Relaxed surfaces of Ca3BaHf2O9 (Pmc21)

Miller indices refer to the conventional cell with roughly a = 13.5 Å, b = 5.5 Å, c = 5.7 Å. A slab's termination, or an adsorbate's site, needn't be the most stable one. Unless it was free, the lattice is the bulk crystal's, which may come from another functional.

A (100) slab (2 Ba, 6 Ca, 4 Hf and 18 O atoms), relaxed in r2SCAN with the first 12 atoms held:
30
Lattice="5.5966 0 0 0 5.7089 0 0 0 27.2095" pbc="T T F"
Ca 1.514 2.518 11.529
Ca 4.083 5.372 11.529
O 5.271 1.074 12.935
O 0.326 3.929 12.935
Hf 4.215 2.806 13.292
Hf 1.382 5.66 13.292
O 2.474 1.719 13.691
O 3.122 4.573 13.691
Ca 4.164 0.238 15.312
O 4.746 2.606 15.312
Ca 1.433 3.093 15.312
O 0.851 5.46 15.312
O 1.345 2.846 7.903
O 4.251 5.701 7.903
Ba 4.167 2.783 8.701
Ba 1.429 5.637 8.701
O 1.232 2.809 9.374
O 4.365 5.664 9.374
O 1.855 0.186 11.307
O 3.742 3.04 11.307
O 2.458 1.739 16.933
O 3.139 4.593 16.933
Hf 4.217 2.801 17.337
Hf 1.38 5.655 17.337
O 5.251 1.055 17.718
O 0.346 3.91 17.718
Ca 1.555 2.483 19.097
Ca 4.041 5.338 19.097
O 1.917 0.242 19.273
O 3.68 3.096 19.273

A (010) slab (4 Ba, 12 Ca, 8 Hf and 36 O atoms), relaxed in r2SCAN:
60
Lattice="5.7089 0 0 0 13.3712 0 0 0 26.3415" pbc="T T F"
O 3.688 1.984 8.092
O 3.688 11.387 8.092
O 0.311 0 8.285
Ca 2.581 0 8.704
Hf 5.419 1.866 8.958
O 2.698 5.958 9.012
Ba 0.028 6.686 9.034
O 2.698 7.413 9.012
Hf 5.419 11.506 8.958
Ca 2.543 3.712 9.071
O 0.198 3.826 9.123
O 0.198 9.545 9.123
Ca 2.543 9.659 9.071
O 1.651 1.661 10.129
O 1.651 11.71 10.129
O 4.639 1.583 10.747
O 4.639 11.788 10.747
O 3.159 3.969 11.236
O 3.159 9.402 11.236
Ca 5.464 3.723 11.546
Ca 5.464 9.648 11.546
Ba 2.874 6.686 11.66
Ca 0.33 0 11.752
Hf 2.816 2.015 11.784
O 0.062 5.955 11.751
O 0.062 7.416 11.751
Hf 2.816 11.356 11.784
O 2.656 0 12.351
O 1.14 2.434 12.873
O 1.14 10.937 12.873
O 3.994 2.434 13.468
O 3.994 10.937 13.468
O 5.511 0 13.991
Ca 3.184 0 14.59
Hf 5.671 2.015 14.557
O 2.916 5.955 14.591
O 2.916 7.416 14.591
Hf 5.671 11.356 14.557
Ba 0.019 6.686 14.681
Ca 2.61 3.723 14.795
Ca 2.61 9.648 14.795
O 0.304 3.969 15.106
O 0.304 9.402 15.106
O 1.785 1.583 15.595
O 1.785 11.788 15.595
O 4.506 1.661 16.212
O 4.506 11.71 16.212
O 3.052 3.826 17.219
O 3.052 9.545 17.219
Ca 5.398 3.712 17.27
O 5.553 5.958 17.33
Ba 2.882 6.686 17.308
O 5.553 7.413 17.33
Ca 5.398 9.659 17.27
Hf 2.565 1.866 17.384
Hf 2.565 11.506 17.384
Ca 5.435 0 17.638
O 3.165 0 18.056
O 0.834 1.984 18.249
O 0.834 11.387 18.249

A (012) slab (10 Ba, 30 Ca, 20 Hf and 90 O atoms), relaxed in r2SCAN with the first 54 atoms held:
150
Lattice="12.565 0 0 0 13.3712 0 0 0 28.3789" pbc="T T F"
O 1.015 3.998 11.909
O 1.015 9.373 11.909
O 9.074 2.376 11.987
O 9.074 10.995 11.987
Ca 11.369 3.783 12.436
Ca 11.369 9.589 12.436
O 5.649 3.998 12.75
Ba 5.154 6.686 12.681
O 5.649 9.373 12.75
O 4.536 0 12.816
Hf 5.1 2.019 12.753
Hf 5.1 11.352 12.753
O 11.232 5.96 12.85
O 11.232 7.412 12.85
Ca 11.558 0 12.986
O 1.17 1.621 13.537
O 1.17 11.751 13.537
O 9.302 0 13.589
O 6.876 1.621 13.831
Ca 2.389 3.783 13.812
Ca 2.389 9.589 13.812
O 6.876 11.751 13.831
O 2.805 5.96 13.944
O 2.805 7.412 13.944
Hf 8.92 2.019 14.009
Ba 8.83 6.686 14.01
Hf 8.92 11.352 14.009
O 10.952 2.376 14.233
O 10.952 10.995 14.233
Ca 2.723 0 14.287
O 4.089 2.376 14.529
O 8.595 3.998 14.452
O 8.595 9.373 14.452
O 4.089 10.995 14.529
Ca 6.383 3.783 14.979
Ca 6.383 9.589 14.979
Ba 0.168 6.686 15.224
Hf 0.114 2.019 15.296
O 0.664 3.998 15.293
O 0.664 9.373 15.293
Hf 0.114 11.352 15.296
O 12.115 0 15.359
O 6.246 5.96 15.393
O 6.246 7.412 15.393
Ca 6.572 0 15.528
O 4.317 0 16.132
O 8.75 1.621 16.079
O 8.75 11.751 16.079
O 1.89 1.621 16.374
Ca 9.968 3.783 16.355
Ca 9.968 9.589 16.355
O 1.89 11.751 16.374
O 10.384 5.96 16.487
O 10.384 7.412 16.487
Ca 9.087 0 8.134
O 6.837 0 8.299
O 11.179 1.693 8.491
O 11.179 11.679 8.491
O 4.383 1.661 8.829
Ca 12.35 3.734 8.81
Ca 12.35 9.637 8.81
O 4.383 11.71 8.829
Hf 6.3 1.893 9.028
O 0.062 5.956 9.034
O 0.062 7.415 9.034
Hf 6.3 11.478 9.028
O 8.374 2.194 9.07
O 8.374 11.177 9.07
Ba 6.062 6.686 9.204
Ca 12.442 0 9.316
O 6.036 3.933 9.275
O 6.036 9.438 9.275
O 1.546 2.649 9.475
O 1.546 10.722 9.475
Ca 3.682 3.558 9.71
Ca 3.682 9.813 9.71
Hf 10.077 2.087 10.131
Hf 10.077 11.284 10.131
Ca 3.828 0 10.245
O 9.676 0 10.332
O 10.619 4.045 10.255
Ba 10.366 6.686 10.26
O 10.619 9.326 10.255
O 3.866 5.941 10.371
O 3.866 7.43 10.371
O 1.651 0 10.911
O 6.24 1.599 11.013
O 6.24 11.772 11.013
Ca 7.381 3.774 11.217
Ca 7.381 9.597 11.217
O 11.87 1.651 11.299
O 7.745 5.96 11.322
Ba 1.396 6.686 11.251
O 7.745 7.411 11.322
O 11.87 11.72 11.299
Hf 1.335 2.064 11.358
Hf 1.335 11.307 11.358
Ca 7.836 0 11.729
O 3.392 2.387 11.698
O 3.392 10.984 11.698
Ba 3.856 6.686 16.447
Hf 3.951 2.018 16.509
Hf 3.951 11.354 16.509
O 5.941 2.405 16.811
O 5.941 10.966 16.811
Ca 10.164 0 16.882
O 3.557 3.94 17.082
O 3.557 9.431 17.082
O 11.776 2.491 17.167
O 11.776 10.881 17.167
Ca 1.385 3.791 17.517
Ca 1.385 9.58 17.517
O 7.155 0 17.828
O 8.198 4.011 17.806
Ba 7.652 6.686 17.788
O 8.198 9.36 17.806
Ca 1.341 0 17.873
Hf 7.683 2.016 17.881
Hf 7.683 11.356 17.881
O 1.283 5.954 18.185
O 1.283 7.418 18.185
O 3.868 1.536 18.674
O 3.868 11.836 18.674
O 11.79 0 18.82
O 5.15 5.958 18.821
O 5.15 7.413 18.821
O 9.537 1.744 18.851
Ca 5.097 3.703 18.901
Ca 5.097 9.668 18.901
O 9.537 11.627 18.851
Hf 11.492 2.075 19.055
Hf 11.492 11.297 19.055
Ba 11.219 6.686 19.166
Ca 5.626 0 19.449
O 1.067 2.046 19.36
O 1.067 11.325 19.36
O 6.722 2.258 19.636
O 6.722 11.113 19.636
O 11.141 3.862 19.804
O 11.141 9.51 19.804
Ca 8.88 3.812 19.961
Ca 8.88 9.559 19.961
O 8.844 5.967 20.093
Ba 3.06 6.686 20.129
O 8.844 7.404 20.093
Hf 2.801 1.888 20.243
Hf 2.801 11.483 20.243
O 3.441 3.686 20.54
O 3.441 9.685 20.54
O 3.133 0 21.019

A (001) slab (4 Ba, 12 Ca, 8 Hf and 36 O atoms), relaxed in r2SCAN with the first 26 atoms held:
60
Lattice="5.5966 0 0 0 13.3712 0 0 0 26.5736" pbc="T T F"
O 4.746 0 11.642
Ca 1.514 3.783 11.554
Ca 1.514 9.589 11.554
Hf 4.215 2.019 11.842
Ba 4.134 6.686 11.802
Hf 4.215 11.352 11.842
O 1.204 5.96 11.86
O 1.204 7.412 11.86
Ca 1.433 0 12.129
O 3.724 3.998 12.088
O 3.724 9.373 12.088
O 0.326 2.376 12.965
O 0.326 10.995 12.965
O 3.122 1.621 13.609
O 3.122 11.751 13.609
Ca 4.083 3.783 14.408
Ca 4.083 9.589 14.408
O 0.851 0 14.496
Hf 1.382 2.019 14.696
O 4.393 5.96 14.715
Ba 1.463 6.686 14.657
O 4.393 7.412 14.715
Hf 1.382 11.352 14.696
O 1.873 3.998 14.943
O 1.873 9.373 14.943
Ca 4.164 0 14.983
O 3.189 1.832 8.046
O 3.189 11.54 8.046
O 0.821 0 8.638
Ca 3.99 3.761 8.872
Ca 3.99 9.611 8.872
Hf 1.513 1.907 9.032
Hf 1.513 11.464 9.032
Ca 4.223 0 9.118
O 4.317 5.956 9.133
O 4.317 7.415 9.133
O 1.716 3.975 9.169
Ba 1.393 6.686 9.161
O 1.716 9.396 9.169
O 5.248 2.324 10.046
O 5.248 11.047 10.046
O 2.424 1.619 10.752
O 2.424 11.752 10.752
O 5.21 2.21 15.746
O 5.21 11.161 15.746
O 2.544 1.644 16.355
O 2.544 11.727 16.355
Ca 1.629 3.743 17.328
O 1.226 5.957 17.256
O 1.226 7.415 17.256
Ca 1.629 9.629 17.328
Ba 4.176 6.686 17.518
Hf 4.41 2.032 17.576
Hf 4.41 11.339 17.576
Ca 1.64 0 17.823
O 3.793 3.894 17.832
O 3.793 9.477 17.832
O 4.024 0 17.966
O 0.573 2.013 18.385
O 0.573 11.358 18.385
